Relaxed point defects in ZrN2 (I4/mcm)

Each is one defect in a periodic cell, named by the atoms that it adds and removes. Nearby atoms may have rearranged, and its site needn't be the most stable one. Unless it was free, the lattice is the bulk crystal's, which may come from another functional.

O in place of one N atom (N63OZr32), relaxed in r2SCAN:
96
Lattice="0 -9.1626 5.7405 9.1626 0 5.7405 0 9.1626 5.7405" pbc="T T T"
Zr 0.006 -0.009 1.436
N 0.503 -2.804 2.878
N 1.784 -0.51 2.868
N 2.803 0.506 2.87
N 0.514 1.785 2.855
Zr 2.292 -2.289 4.306
Zr 0.001 0.002 4.304
Zr 4.582 -0.001 4.306
Zr 2.291 2.291 4.307
Zr 0.001 4.582 4.307
O 0.502 -6.37 5.741
N 2.779 -5.116 5.741
N 1.756 -4.093 5.741
N 4.064 -2.808 5.741
N 0.511 -1.776 5.741
N 5.085 -1.787 5.741
N 2.8 -0.505 5.741
N 7.383 -0.512 5.741
N 1.783 0.511 5.741
N 6.359 0.511 5.741
N 4.071 1.784 5.741
N 0.509 2.8 5.741
N 5.087 2.804 5.741
N 2.798 4.073 5.741
N 1.782 5.089 5.741
N 0.513 7.378 5.741
Zr 2.316 -6.88 7.187
Zr 4.583 -4.58 7.175
Zr 2.292 -2.289 7.175
Zr 6.871 -2.29 7.175
Zr 0.001 0.002 7.177
Zr 4.582 -0.001 7.175
Zr 2.291 2.291 7.174
Zr 6.863 2.297 7.177
Zr 0.001 4.582 7.174
Zr 4.58 4.583 7.176
Zr 2.292 6.87 7.176
N 5.092 -7.383 8.606
N 4.068 -6.369 8.604
N 1.782 -5.09 8.603
N 6.362 -5.088 8.613
N 2.801 -4.071 8.603
N 7.378 -4.069 8.611
N 0.503 -2.804 8.604
N 5.09 -2.798 8.608
N 4.074 -1.782 8.608
N 8.651 -1.779 8.615
N 1.784 -0.51 8.613
N 6.365 -0.507 8.609
N 2.803 0.506 8.611
N 7.382 0.51 8.61
N 0.514 1.785 8.626
N 5.092 1.779 8.615
N 4.068 2.793 8.618
N 8.657 2.805 8.595
N 1.782 4.073 8.619
N 6.362 4.075 8.608
N 2.801 5.091 8.618
N 7.378 5.094 8.61
N 5.09 6.365 8.613
N 4.074 7.38 8.613
Zr 6.863 -6.866 10.045
Zr 4.58 -4.58 10.046
Zr 9.155 -4.556 10.035
Zr 2.292 -2.292 10.046
Zr 6.87 -2.287 10.047
Zr 0.006 -0.009 10.045
Zr 4.585 -0.001 10.047
Zr 2.316 2.283 10.035
Zr 6.874 2.292 10.045
Zr 4.583 4.583 10.047
Zr 6.871 6.872 10.047
N 8.605 -7.429 11.481
N 7.397 -5.093 11.481
N 6.37 -4.072 11.481
N 4.072 -2.8 11.481
N 8.654 -2.79 11.481
N 5.092 -1.78 11.481
N 2.8 -0.502 11.481
N 7.383 -0.504 11.481
N 1.779 0.525 11.481
N 6.368 0.511 11.481
N 4.082 1.782 11.481
N 8.655 1.783 11.481
N 5.096 2.802 11.481
N 7.383 4.074 11.481
N 6.366 5.091 11.481
N 8.656 6.361 11.481
Zr 9.155 -4.556 12.927
Zr 6.87 -2.287 12.916
Zr 4.585 -0.001 12.916
Zr 6.874 2.292 12.917
N 8.651 -1.779 14.347
N 6.365 -0.507 14.353
N 7.382 0.51 14.352
N 8.657 2.805 14.367
